Relaxed point defects in Ga4SbAs3 (P3m1)

Each is one defect in a periodic cell, named by the atoms that it adds and removes. Nearby atoms may have rearranged, and its site needn't be the most stable one. Unless it was free, the lattice is the bulk crystal's, which may come from another functional.

One interstitial As atom (As22Ga28Sb7, charge -1), loosely relaxed in r2SCAN+rVV10:
57
Lattice="-8.1207 -7.0327 0 -10.1509 3.5164 0 0 0 -13.4217" pbc="T T T"
Ga -12.188 -4.687 -13.402
Ga -14.204 -1.171 -13.404
Ga -10.142 -1.163 -13.372
Ga -6.067 -1.185 -13.404
Ga -2.014 -1.154 -13.398
Sb -8.331 -4.526 -11.021
Sb -8.103 2.416 -10.868
Sb -12.209 -4.647 -10.756
Sb -14.219 -1.136 -10.763
Sb -6.062 -1.106 -10.771
Sb -1.996 -1.109 -10.75
Sb -10.158 -1.093 -10.731
Ga -16.454 -2.163 -10.076
Ga -8.097 -2.287 -9.782
Ga -4.024 -2.3 -9.759
Ga -10.163 -5.791 -9.727
Ga -12.174 -2.308 -9.693
Ga -10.082 1.275 -9.736
Ga -6.119 1.259 -9.706
As -7.218 -6.185 -7.909
As -15.016 -3.003 -7.595
As -10.266 -5.826 -7.282
As -3.882 -2.456 -7.322
As -11.887 -2.367 -7.268
As -8.007 -2.305 -7.337
As -5.959 0.906 -7.295
As -9.999 1.263 -7.29
Ga -12.237 -4.71 -6.52
Ga -8.265 -4.575 -6.53
Ga -5.889 -1.381 -6.529
Ga -9.959 -1.093 -6.531
Ga -1.931 -1.15 -6.543
Ga -13.92 -1.244 -6.449
Ga -7.847 2.164 -6.385
As -12.173 -4.678 -4.067
As -8.094 -4.675 -4.08
As -10.106 -1.174 -4.067
As -6.03 -1.197 -4.077
As -1.989 -1.174 -4.078
As -14.154 -1.164 -4.022
As -8.082 2.325 -3.982
Ga -10.135 -5.851 -3.313
Ga -16.198 -2.324 -3.277
Ga -8.076 -2.313 -3.281
Ga -12.128 -2.336 -3.239
Ga -4.006 -2.327 -3.24
Ga -10.13 1.162 -3.249
Ga -6.035 1.156 -3.25
As -10.188 -5.855 -0.859
As -16.248 -2.318 -0.811
As -12.16 -2.329 -0.776
As -8.11 -2.272 -0.839
As -4.033 -2.327 -0.78
As -10.162 1.181 -0.798
As -6.069 1.168 -0.801
Ga -8.185 -4.64 -0.17
Ga -8.118 2.319 -0.051

One interstitial As atom (As22Ga28Sb7, charge -3), relaxed in r2SCAN+rVV10:
57
Lattice="-8.1207 -7.0327 0 -10.1509 3.5164 0 0 0 -13.4217" pbc="T T T"
Sb -12.203 -4.674 -10.865
Sb -8.19 -4.676 -10.855
Sb -14.207 -1.175 -10.902
Sb -10.115 -1.112 -10.86
Sb -6.069 -1.229 -10.84
Sb -2.036 -1.15 -10.822
Sb -8.119 2.376 -10.847
Ga -10.185 -5.831 -9.779
Ga -4.039 -2.37 -9.79
Ga -16.255 -2.305 -9.834
Ga -12.173 -2.306 -9.841
Ga -8.13 -2.332 -9.8
Ga -10.138 1.217 -9.792
Ga -6.082 1.168 -9.837
As -16.264 -2.29 -7.353
As -12.173 -2.316 -7.359
As -8.13 -2.32 -7.354
As -6.12 1.177 -7.359
As -10.203 -5.836 -7.329
As -4.052 -2.355 -7.336
As -10.148 1.228 -7.34
Ga -12.236 -4.677 -6.49
Ga -8.173 -4.67 -6.517
Ga -14.213 -1.194 -6.473
Ga -6.09 -1.197 -6.52
Ga -2.047 -1.166 -6.529
Ga -10.141 -1.14 -6.524
Ga -8.124 2.381 -6.495
As -8.159 -4.65 -4.073
As -6.049 -1.155 -4.072
As -10.092 -1.1 -4.074
As -2.021 -1.144 -4.078
As -12.243 -4.639 -4.028
As -14.185 -1.208 -4.006
As -8.08 2.431 -4.031
Ga -10.213 -5.812 -3.295
Ga -4.028 -2.365 -3.289
Ga -10.096 1.273 -3.275
Ga -8.078 -2.3 -3.247
Ga -12.055 -2.276 -3.106
Ga -16.282 -2.247 -3.071
Ga -6.106 1.18 -3.048
As -14.281 -3.534 -1.114
As -10.527 -5.883 -0.852
As -3.834 -2.607 -0.85
As -8.07 -2.335 -0.783
As -10.03 1.538 -0.823
As -6.501 -5.279 -0.709
As -11.488 -2.239 -0.734
As -6.339 0.559 -0.684
Ga -12.639 -4.968 -0.062
Ga -8.666 -4.597 -0.089
Ga -5.874 -1.681 -0.053
Ga -13.706 -1.429 -0.11
Ga -2.044 -1.151 -0.066
Ga -9.761 -0.758 -0.097
Ga -16.331 -4.108 -0.019

One interstitial As atom (As22Ga28Sb7, charge +2, atomic moments summing to 0.6 μB), loosely relaxed in r2SCAN+rVV10:
57
Lattice="-8.1207 -7.0327 0 -10.1509 3.5164 0 0 0 -13.4217" pbc="T T T"
Ga -14.234 -1.165 -13.418
Sb -8.193 2.475 -10.85
Sb -12.159 -4.692 -10.828
Sb -8.385 -4.533 -10.836
Sb -6.008 -1.346 -10.842
Sb -14.247 -1.057 -10.764
Sb -1.955 -1.131 -10.803
Sb -10.006 -1.001 -10.834
Ga -11.987 -2.175 -9.79
Ga -16.486 -2.082 -9.784
Ga -8.111 -2.282 -9.666
Ga -10.2 -5.908 -9.617
Ga -3.933 -2.25 -9.633
Ga -6.16 0.863 -9.635
Ga -10.131 1.26 -9.613
As -14.225 -3.687 -9.5
As -16.281 -2.351 -7.323
As -12.171 -2.366 -7.33
As -8.143 -2.37 -7.251
As -10.168 -5.889 -7.221
As -4.063 -2.356 -7.235
As -6.113 1.042 -7.189
As -10.172 1.161 -7.219
Ga -12.21 -4.729 -6.493
Ga -8.141 -4.72 -6.466
Ga -14.221 -1.216 -6.529
Ga -10.166 -1.211 -6.462
Ga -8.13 2.314 -6.481
Ga -6.114 -1.277 -6.398
Ga -2.054 -1.205 -6.431
As -14.222 -1.189 -4.064
As -12.201 -4.683 -4.039
As -8.141 -4.701 -4.022
As -10.164 -1.173 -4.018
As -6.096 -1.209 -3.975
As -2.037 -1.179 -3.999
As -8.116 2.352 -4.032
Ga -10.175 -5.852 -3.257
Ga -16.246 -2.325 -3.255
Ga -12.197 -2.33 -3.25
Ga -10.139 1.188 -3.261
Ga -6.092 1.167 -3.264
Ga -4.049 -2.368 -3.245
Ga -8.137 -2.349 -3.249
As -10.181 -5.838 -0.795
As -16.259 -2.304 -0.788
As -12.198 -2.304 -0.779
As -8.135 -2.33 -0.802
As -4.05 -2.339 -0.791
As -10.15 1.204 -0.799
As -6.1 1.175 -0.8
Ga -12.218 -4.669 -0.069
Ga -6.092 -1.187 -0.069
Ga -8.115 2.363 -0.093
Ga -8.16 -4.681 -0.042
Ga -10.15 -1.154 -0.046
Ga -2.038 -1.164 -0.037

One interstitial As atom (As22Ga28Sb7, charge -2, atomic moments summing to 0.6 μB), loosely relaxed in r2SCAN+rVV10:
57
Lattice="-8.1207 -7.0327 0 -10.1509 3.5164 0 0 0 -13.4217" pbc="T T T"
Ga -16.297 -4.184 -13.417
Sb -14.212 -1.186 -10.856
Sb -12.202 -4.69 -10.841
Sb -8.169 -4.675 -10.826
Sb -6.067 -1.222 -10.807
Sb -2.031 -1.157 -10.813
Sb -10.112 -1.111 -10.837
Sb -8.105 2.378 -10.82
Ga -10.173 -5.84 -9.774
Ga -4.034 -2.366 -9.778
Ga -16.249 -2.311 -9.785
Ga -12.163 -2.312 -9.833
Ga -8.128 -2.335 -9.782
Ga -10.135 1.214 -9.78
Ga -6.08 1.163 -9.807
As -12.174 -2.328 -7.359
As -10.19 -5.836 -7.327
As -4.051 -2.356 -7.332
As -16.265 -2.297 -7.326
As -8.138 -2.323 -7.343
As -10.151 1.22 -7.336
As -6.121 1.174 -7.345
Ga -12.226 -4.684 -6.507
Ga -8.167 -4.669 -6.514
Ga -14.206 -1.196 -6.491
Ga -6.092 -1.204 -6.541
Ga -2.045 -1.164 -6.538
Ga -10.155 -1.143 -6.528
Ga -8.132 2.373 -6.505
As -8.151 -4.643 -4.067
As -6.055 -1.179 -4.098
As -10.115 -1.11 -4.074
As -2.024 -1.15 -4.09
As -12.218 -4.648 -4.048
As -14.179 -1.2 -4.026
As -8.084 2.406 -4.048
Ga -10.195 -5.825 -3.314
Ga -4.03 -2.358 -3.297
Ga -8.095 -2.287 -3.259
Ga -10.107 1.262 -3.292
Ga -16.271 -2.266 -3.153
Ga -12.083 -2.292 -3.127
Ga -6.089 1.149 -3.149
As -14.232 -3.692 -1.148
As -10.408 -5.861 -0.861
As -3.836 -2.552 -0.851
As -6.422 -5.359 -0.75
As -8.104 -2.225 -0.792
As -6.361 0.628 -0.772
As -10.043 1.535 -0.839
As -11.654 -2.194 -0.707
Ga -8.559 -4.502 -0.052
Ga -13.99 -1.406 -0.084
Ga -9.879 -0.743 -0.061
Ga -12.495 -4.938 -0.039
Ga -5.857 -1.603 -0.003
Ga -2.024 -1.127 -0.048

One interstitial Sb atom (As21Ga28Sb8, charge +1), loosely relaxed in r2SCAN+rVV10:
57
Lattice="-8.1207 -7.0327 0 -10.1509 3.5164 0 0 0 -13.4217" pbc="T T T"
Ga -10.113 -1.09 -13.381
Ga -1.987 -1.122 -13.41
Ga -8.048 2.353 -13.398
Sb -7.97 -6.09 -11.356
Sb -9.465 -3.781 -11.309
Sb -12.299 -4.719 -10.769
Sb -6.14 -1.431 -10.812
Sb -14.28 -1.197 -10.812
Sb -2.182 -1.213 -10.745
Sb -10.289 -0.86 -10.743
Sb -7.862 2.226 -10.732
Ga -12.235 -2.3 -9.777
Ga -10.165 -5.881 -9.691
Ga -10.128 1.469 -9.702
Ga -4.109 -2.465 -9.636
Ga -16.208 -2.392 -9.643
Ga -8.315 -2.21 -9.624
Ga -6.024 0.825 -9.627
As -10.099 -5.835 -7.273
As -12.163 -2.333 -7.332
As -10.132 1.194 -7.286
As -16.21 -2.343 -7.235
As -8.115 -2.326 -7.23
As -4.049 -2.344 -7.24
As -6.053 1.149 -7.241
Ga -12.15 -4.676 -6.511
Ga -8.082 -4.684 -6.461
Ga -14.161 -1.19 -6.479
Ga -10.161 -1.171 -6.488
Ga -2.005 -1.176 -6.494
Ga -8.104 2.317 -6.486
Ga -6.069 -1.185 -6.449
As -12.159 -4.67 -4.055
As -8.092 -4.684 -4.014
As -14.155 -1.175 -4.038
As -6.064 -1.182 -4.019
As -2.012 -1.17 -4.046
As -10.143 -1.138 -4.033
As -8.084 2.322 -4.047
Ga -10.146 -5.857 -3.278
Ga -16.17 -2.354 -3.319
Ga -8.108 -2.302 -3.269
Ga -4.028 -2.343 -3.255
Ga -6.045 1.173 -3.257
Ga -12.133 -2.33 -3.214
Ga -10.122 1.218 -3.229
As -16.098 -2.352 -0.885
As -10.114 -5.816 -0.83
As -3.998 -2.305 -0.803
As -8.077 -2.237 -0.82
As -6.035 1.193 -0.806
As -10.102 1.257 -0.765
As -12.105 -2.296 -0.747
Ga -7.988 -4.645 -0.249
Ga -12.148 -4.672 -0.01
Ga -6.025 -1.158 -0.042
Ga -14.154 -1.141 -0.036

One interstitial Sb atom (As21Ga28Sb8, charge +3), loosely relaxed in r2SCAN+rVV10:
57
Lattice="-8.1207 -7.0327 0 -10.1509 3.5164 0 0 0 -13.4217" pbc="T T T"
Sb -10.169 -3.61 -11.895
Sb -12.434 -4.751 -10.762
Sb -6.065 -1.218 -10.808
Sb -2.063 -1.179 -10.798
Sb -14.232 -1.097 -10.799
Sb -8.073 2.332 -10.802
Sb -7.907 -4.812 -10.736
Sb -10.149 -0.984 -10.731
Ga -10.179 -5.874 -9.748
Ga -8.097 -2.354 -9.724
Ga -12.227 -2.292 -9.736
Ga -4.058 -2.323 -9.664
Ga -15.981 -2.482 -9.555
Ga -10.152 1.419 -9.604
Ga -6.296 0.974 -9.55
As -10.174 -5.84 -7.308
As -12.192 -2.351 -7.299
As -8.146 -2.352 -7.29
As -4.082 -2.343 -7.256
As -16.237 -2.357 -7.19
As -6.124 1.149 -7.185
As -10.192 1.186 -7.221
Ga -12.187 -4.689 -6.489
Ga -8.157 -4.696 -6.492
Ga -14.188 -1.177 -6.468
Ga -10.176 -1.204 -6.493
Ga -6.122 -1.23 -6.466
Ga -2.08 -1.156 -6.477
Ga -8.16 2.317 -6.439
As -12.188 -4.69 -4.033
As -8.115 -4.693 -4.034
As -14.181 -1.163 -4.027
As -10.149 -1.164 -4.037
As -6.099 -1.205 -4.026
As -2.047 -1.154 -4.026
As -8.13 2.34 -4.021
Ga -10.147 -5.837 -3.266
Ga -16.208 -2.335 -3.31
Ga -12.16 -2.338 -3.264
Ga -8.131 -2.344 -3.261
Ga -4.056 -2.335 -3.254
Ga -10.161 1.196 -3.279
Ga -6.1 1.154 -3.318
As -16.137 -2.386 -0.857
As -6.19 1.104 -0.867
As -10.161 -5.85 -0.765
As -8.127 -2.353 -0.777
As -12.173 -2.321 -0.779
As -4.072 -2.335 -0.799
As -10.189 1.272 -0.821
Ga -12.359 -4.756 -0.094
Ga -7.968 -4.778 -0.074
Ga -10.149 -1.038 -0.051
Ga -14.197 -1.16 -0.016
Ga -6.097 -1.214 -0.024
Ga -2.076 -1.171 -0.007
Ga -8.133 2.332 -0.047

One interstitial Sb atom (As21Ga28Sb8, charge -1), relaxed in r2SCAN+rVV10:
57
Lattice="-8.1207 -7.0327 0 -10.1509 3.5164 0 0 0 -13.4217" pbc="T T T"
Ga -12.189 -4.708 -13.394
Ga -10.149 -1.181 -13.358
Ga -6.105 -1.196 -13.405
Ga -2.047 -1.146 -13.376
Sb -8.167 -4.601 -10.983
Sb -14.069 -1.063 -10.892
Sb -8.068 2.444 -10.91
Sb -12.148 -4.666 -10.764
Sb -6.052 -1.147 -10.781
Sb -10.079 -1.082 -10.735
Sb -1.972 -1.082 -10.74
Ga -16.172 -2.137 -10.085
Ga -12.116 -2.3 -9.788
Ga -8.07 -2.331 -9.775
Ga -3.992 -2.273 -9.768
Ga -6.105 1.221 -9.801
Ga -10.093 -5.772 -9.702
Ga -10.049 1.305 -9.746
Sb -7.216 -6.135 -7.904
As -12.037 -2.375 -7.356
As -6.101 0.996 -7.362
As -10.447 -5.763 -7.271
As -3.979 -2.379 -7.338
As -8.108 -2.24 -7.339
As -10.155 1.236 -7.299
Ga -12.426 -4.66 -6.491
Ga -8.522 -4.457 -6.481
Ga -5.999 -1.307 -6.517
Ga -10.113 -1.113 -6.54
Ga -2.031 -1.082 -6.531
Ga -13.824 -1.093 -6.397
Ga -8.026 1.923 -6.275
As -15.547 -2.729 -6.146
As -8.191 -4.635 -4.077
As -10.142 -1.219 -4.069
As -6.028 -1.237 -4.062
As -1.993 -1.134 -4.07
As -12.271 -4.693 -4.049
As -14.007 -1.064 -3.932
As -8.179 2.113 -3.858
Ga -16.188 -2.365 -3.707
Ga -10.198 -5.824 -3.302
Ga -8.097 -2.31 -3.272
Ga -12.108 -2.377 -3.191
Ga -3.975 -2.27 -3.198
Ga -10.242 1.067 -3.178
Ga -6.074 1.075 -3.196
As -16.253 -2.333 -1.028
As -10.197 -5.859 -0.847
As -12.154 -2.356 -0.753
As -8.133 -2.298 -0.824
As -4.057 -2.306 -0.762
As -6.082 1.153 -0.761
As -10.213 1.16 -0.749
Ga -8.14 -4.692 -0.181
Ga -14.25 -1.2 -0.111
Ga -8.142 2.362 -0.117

One interstitial Sb atom (As21Ga28Sb8, charge -3), loosely relaxed in r2SCAN+rVV10:
57
Lattice="-8.1207 -7.0327 0 -10.1509 3.5164 0 0 0 -13.4217" pbc="T T T"
Ga -12.236 -4.648 -13.419
Ga -10.207 -1.08 -13.389
Ga -2.117 -1.18 -13.307
Ga -6.175 -1.05 -13.226
Sb -8.069 1.094 -11.377
Sb -7.099 -3.891 -11.257
Sb -7.813 -6.567 -10.922
Sb -14.208 -1.658 -10.855
Sb -12.068 -4.829 -10.768
Sb -2.39 -1.55 -10.695
Sb -10.217 -1.265 -10.739
Sb -5.892 -0.907 -10.541
Ga -10.201 1.199 -9.861
Ga -10.09 -6.152 -9.761
Ga -4.431 -2.9 -9.696
Ga -12.104 -2.508 -9.688
Ga -8.077 -2.165 -9.706
Ga -6.274 1.856 -9.599
Ga -15.811 -3.156 -9.455
As -10.11 1.213 -7.373
As -10.174 -5.876 -7.319
As -12.19 -2.368 -7.273
As -4.027 -2.425 -7.308
As -8.141 -2.335 -7.288
As -6.11 1.149 -7.26
As -16.242 -2.321 -7.193
Ga -10.166 -1.132 -6.551
Ga -12.19 -4.731 -6.496
Ga -8.166 -4.689 -6.508
Ga -6.043 -1.236 -6.537
Ga -2.014 -1.203 -6.533
Ga -14.209 -1.197 -6.429
Ga -8.111 2.349 -6.416
As -6.088 -1.152 -4.076
As -2.074 -1.16 -4.055
As -10.194 -1.117 -4.094
As -12.18 -4.675 -4.048
As -8.171 -4.638 -4.037
As -14.205 -1.154 -3.993
As -8.164 2.342 -3.978
Ga -16.261 -2.299 -3.264
Ga -8.145 -2.224 -3.277
Ga -10.168 -5.851 -3.193
Ga -12.166 -2.327 -3.23
Ga -4.083 -2.309 -3.177
Ga -10.225 1.207 -3.192
Ga -6.073 1.197 -3.237
As -16.359 -2.126 -0.859
As -8.179 -2.115 -0.86
As -12.202 -2.293 -0.796
As -10.219 1.291 -0.752
As -6.126 1.271 -0.819
As -10.222 -5.841 -0.744
As -4.16 -2.268 -0.735
Ga -8.303 -4.457 -0.041
Ga -14.26 -1.135 -0.034
Ga -8.174 2.595 -0.042

One interstitial Sb atom (As21Ga28Sb8, charge +2, atomic moments summing to 0.5 μB), loosely relaxed in r2SCAN+rVV10:
57
Lattice="-8.1207 -7.0327 0 -10.1509 3.5164 0 0 0 -13.4217" pbc="T T T"
Ga -2.078 -1.165 -13.415
Sb -10.22 -3.558 -11.973
Sb -6.049 -1.25 -10.792
Sb -14.208 -1.155 -10.796
Sb -2.072 -1.183 -10.786
Sb -8.051 2.304 -10.795
Sb -7.929 -4.855 -10.701
Sb -12.44 -4.773 -10.74
Sb -10.103 -0.981 -10.726
Ga -10.186 -5.863 -9.758
Ga -12.182 -2.307 -9.75
Ga -8.086 -2.399 -9.744
Ga -4.043 -2.376 -9.682
Ga -16.028 -2.479 -9.576
Ga -10.15 1.437 -9.621
Ga -6.268 0.952 -9.543
As -10.17 -5.842 -7.309
As -12.187 -2.35 -7.306
As -8.137 -2.354 -7.301
As -4.08 -2.344 -7.271
As -16.223 -2.355 -7.196
As -6.131 1.146 -7.176
As -10.191 1.193 -7.233
Ga -12.186 -4.693 -6.489
Ga -8.144 -4.698 -6.499
Ga -14.19 -1.174 -6.477
Ga -10.163 -1.202 -6.508
Ga -6.12 -1.232 -6.462
Ga -2.081 -1.157 -6.48
Ga -8.161 2.328 -6.438
As -12.187 -4.683 -4.033
As -8.114 -4.691 -4.039
As -14.195 -1.161 -4.038
As -10.143 -1.164 -4.049
As -6.099 -1.208 -4.019
As -2.048 -1.157 -4.031
As -8.132 2.339 -4.018
Ga -10.143 -5.838 -3.261
Ga -16.216 -2.337 -3.296
Ga -12.171 -2.316 -3.281
Ga -10.162 1.193 -3.277
Ga -6.096 1.157 -3.307
Ga -8.127 -2.345 -3.247
Ga -4.055 -2.338 -3.244
As -6.174 1.124 -0.858
As -10.167 -5.848 -0.769
As -16.159 -2.373 -0.844
As -8.128 -2.354 -0.766
As -12.205 -2.28 -0.818
As -4.083 -2.318 -0.79
As -10.19 1.284 -0.822
Ga -12.347 -4.703 -0.068
Ga -10.16 -1.029 -0.059
Ga -7.994 -4.788 -0.013
Ga -6.102 -1.192 -0.003
Ga -14.218 -1.14 -0.013
Ga -8.128 2.337 -0.036

One interstitial Sb atom (As21Ga28Sb8, charge -2, atomic moments summing to 0.5 μB), loosely relaxed in r2SCAN+rVV10:
57
Lattice="-8.1207 -7.0327 0 -10.1509 3.5164 0 0 0 -13.4217" pbc="T T T"
Ga -12.228 -4.644 -13.42
Ga -10.211 -1.082 -13.407
Ga -2.11 -1.153 -13.34
Ga -6.169 -1.059 -13.301
Sb -8.071 1.113 -11.323
Sb -7.142 -3.897 -11.183
Sb -7.791 -6.611 -10.901
Sb -12.061 -4.816 -10.771
Sb -14.185 -1.64 -10.841
Sb -10.243 -1.257 -10.763
Sb -2.39 -1.498 -10.729
Sb -5.971 -0.917 -10.628
Ga -10.233 1.173 -9.832
Ga -10.091 -6.123 -9.747
Ga -4.388 -2.865 -9.726
Ga -12.096 -2.509 -9.67
Ga -8.134 -2.134 -9.681
Ga -6.241 1.863 -9.565
Ga -15.782 -3.146 -9.444
As -10.126 1.199 -7.359
As -10.178 -5.89 -7.314
As -12.192 -2.378 -7.263
As -4.057 -2.432 -7.316
As -8.157 -2.34 -7.276
As -16.24 -2.342 -7.188
As -6.113 1.136 -7.244
Ga -12.194 -4.739 -6.488
Ga -8.165 -4.707 -6.516
Ga -6.066 -1.246 -6.53
Ga -2.028 -1.215 -6.535
Ga -10.181 -1.145 -6.53
Ga -14.213 -1.208 -6.432
Ga -8.124 2.331 -6.411
As -6.087 -1.152 -4.074
As -2.071 -1.159 -4.055
As -10.197 -1.122 -4.078
As -12.176 -4.677 -4.042
As -8.163 -4.648 -4.049
As -14.209 -1.156 -4
As -8.158 2.343 -3.978
Ga -16.259 -2.299 -3.266
Ga -8.143 -2.239 -3.299
Ga -10.159 -5.842 -3.194
Ga -12.175 -2.328 -3.233
Ga -4.079 -2.313 -3.196
Ga -10.215 1.207 -3.196
Ga -6.072 1.197 -3.242
As -16.332 -2.137 -0.852
As -8.184 -2.113 -0.88
As -12.207 -2.287 -0.794
As -4.144 -2.264 -0.756
As -10.212 1.293 -0.75
As -6.122 1.275 -0.819
As -10.189 -5.806 -0.732
Ga -8.235 -4.442 -0.055
Ga -14.25 -1.128 -0.031
Ga -8.162 2.581 -0.031

One interstitial Ga atom (As21Ga29Sb7, charge +3), loosely relaxed in r2SCAN+rVV10:
57
Lattice="-8.1207 -7.0327 0 -10.1509 3.5164 0 0 0 -13.4217" pbc="T T T"
Sb -12.249 -4.659 -10.86
Sb -10.162 -1.322 -10.855
Sb -14.107 -1.125 -10.864
Sb -8.108 -4.459 -10.822
Sb -2.155 -1.274 -10.814
Sb -6.091 -1.14 -10.834
Sb -7.975 2.183 -10.844
Ga -18.249 -3.509 -10.353
Ga -10.238 -5.688 -9.707
Ga -12.185 -2.369 -9.681
Ga -16.096 -2.244 -9.729
Ga -10.136 0.959 -9.747
Ga -4.232 -2.396 -9.604
Ga -8.081 -2.137 -9.599
Ga -5.935 1.099 -9.589
As -10.163 -5.849 -7.286
As -16.24 -2.337 -7.3
As -12.19 -2.338 -7.273
As -10.158 1.169 -7.314
As -8.131 -2.319 -7.217
As -4.09 -2.349 -7.222
As -6.081 1.173 -7.211
Ga -12.176 -4.682 -6.46
Ga -8.128 -4.703 -6.508
Ga -14.218 -1.201 -6.467
Ga -10.181 -1.171 -6.469
Ga -2.036 -1.183 -6.521
Ga -8.14 2.335 -6.511
Ga -6.104 -1.182 -6.427
As -8.114 -4.69 -4.057
As -2.017 -1.166 -4.066
As -8.123 2.354 -4.059
As -12.165 -4.686 -4.026
As -14.212 -1.174 -4.028
As -10.151 -1.16 -4.03
As -6.083 -1.168 -4.004
Ga -10.132 -5.854 -3.27
Ga -16.24 -2.333 -3.268
Ga -12.173 -2.333 -3.276
Ga -8.115 -2.34 -3.286
Ga -4.038 -2.329 -3.28
Ga -10.142 1.192 -3.272
Ga -6.088 1.193 -3.287
As -10.163 -5.859 -0.797
As -16.255 -2.339 -0.795
As -12.191 -2.34 -0.823
As -8.13 -2.338 -0.826
As -4.07 -2.333 -0.818
As -10.163 1.172 -0.802
As -6.105 1.175 -0.829
Ga -12.206 -4.701 -0.092
Ga -8.139 -4.695 -0.079
Ga -14.222 -1.176 -0.097
Ga -10.161 -1.194 -0.084
Ga -6.108 -1.182 -0.084
Ga -2.041 -1.184 -0.073
Ga -8.135 2.329 -0.094

One interstitial Ga atom (As21Ga29Sb7, charge +1), relaxed in r2SCAN+rVV10:
57
Lattice="-8.1207 -7.0327 0 -10.1509 3.5164 0 0 0 -13.4217" pbc="T T T"
Sb -14.118 -1.089 -10.855
Sb -8.105 -4.672 -10.811
Sb -12.284 -4.635 -10.85
Sb -10.102 -1.285 -10.837
Sb -6.068 -1.164 -10.824
Sb -2.029 -1.146 -10.823
Sb -8.124 2.329 -10.819
Ga -10.258 -5.754 -9.829
Ga -16.102 -2.274 -9.838
Ga -12.17 -2.325 -9.758
Ga -8.047 -2.341 -9.751
Ga -4.047 -2.286 -9.754
Ga -10.161 1.043 -9.833
Ga -6.11 1.156 -9.76
Ga -8.116 -7.03 -8.773
As -10.196 -5.82 -7.325
As -16.192 -2.33 -7.335
As -12.203 -2.34 -7.327
As -8.103 -2.346 -7.327
As -4.069 -2.323 -7.325
As -10.155 1.103 -7.331
As -6.092 1.163 -7.331
Ga -12.238 -4.666 -6.503
Ga -8.112 -4.683 -6.526
Ga -10.147 -1.253 -6.512
Ga -6.094 -1.179 -6.518
Ga -2.046 -1.191 -6.524
Ga -14.184 -1.145 -6.494
Ga -8.11 2.304 -6.525
As -12.2 -4.692 -4.06
As -8.123 -4.694 -4.071
As -14.212 -1.164 -4.052
As -10.151 -1.19 -4.065
As -6.091 -1.171 -4.072
As -2.025 -1.169 -4.073
As -8.131 2.343 -4.073
Ga -10.153 -5.848 -3.282
Ga -16.241 -2.336 -3.278
Ga -12.178 -2.337 -3.282
Ga -8.108 -2.343 -3.281
Ga -4.055 -2.323 -3.286
Ga -10.15 1.169 -3.284
Ga -6.102 1.177 -3.279
As -10.167 -5.85 -0.819
As -16.248 -2.337 -0.815
As -12.188 -2.339 -0.834
As -8.122 -2.34 -0.825
As -4.068 -2.328 -0.83
As -10.165 1.17 -0.82
As -6.11 1.175 -0.823
Ga -12.207 -4.692 -0.06
Ga -14.213 -1.172 -0.065
Ga -10.158 -1.194 -0.054
Ga -2.044 -1.179 -0.052
Ga -8.134 -4.699 -0.046
Ga -6.101 -1.183 -0.043
Ga -8.14 2.332 -0.049

Sb in place of one Ga atom (As21Ga27Sb8, charge +1, atomic moments summing to 0.5 μB), relaxed in r2SCAN+rVV10:
56
Lattice="-8.1207 -7.0327 0 -10.1509 3.5164 0 0 0 -13.4217" pbc="T T T"
Ga -10.156 -1.185 -13.416
Ga -2.036 -1.182 -13.42
Sb -8.239 -4.603 -10.893
Sb -14.016 -1.066 -10.936
Sb -8.112 2.179 -10.892
Sb -12.172 -4.678 -10.781
Sb -10.129 -1.163 -10.774
Sb -6.064 -1.171 -10.793
Sb -2.014 -1.167 -10.777
Sb -16.186 -2.314 -9.758
Ga -10.153 -5.866 -9.734
Ga -12.137 -2.35 -9.728
Ga -8.084 -2.303 -9.735
Ga -4.047 -2.307 -9.725
Ga -10.16 1.182 -9.719
Ga -6.05 1.174 -9.734
As -10.168 -5.856 -7.303
As -12.198 -2.343 -7.299
As -8.127 -2.337 -7.305
As -4.073 -2.346 -7.297
As -10.164 1.174 -7.293
As -6.102 1.175 -7.303
As -16.277 -2.352 -7.025
Ga -12.2 -4.704 -6.506
Ga -8.192 -4.667 -6.454
Ga -14.193 -1.166 -6.456
Ga -10.167 -1.187 -6.516
Ga -6.102 -1.184 -6.504
Ga -2.044 -1.181 -6.506
Ga -8.134 2.273 -6.45
As -12.188 -4.697 -4.057
As -10.15 -1.176 -4.064
As -6.093 -1.179 -4.054
As -2.031 -1.172 -4.057
As -8.144 -4.682 -4.013
As -14.194 -1.167 -4.015
As -8.127 2.32 -4.009
Ga -10.167 -5.861 -3.254
Ga -12.156 -2.352 -3.262
Ga -16.238 -2.337 -3.279
Ga -8.121 -2.322 -3.256
Ga -4.053 -2.317 -3.262
Ga -10.165 1.166 -3.256
Ga -6.079 1.165 -3.256
As -10.179 -5.868 -0.804
As -12.16 -2.359 -0.81
As -16.249 -2.338 -0.811
As -8.124 -2.318 -0.804
As -4.067 -2.306 -0.812
As -10.179 1.164 -0.805
As -6.083 1.173 -0.804
Ga -8.145 -4.688 -0.109
Ga -14.197 -1.169 -0.131
Ga -8.133 2.321 -0.108
Ga -12.194 -4.701 0
Ga -6.1 -1.18 -0.012
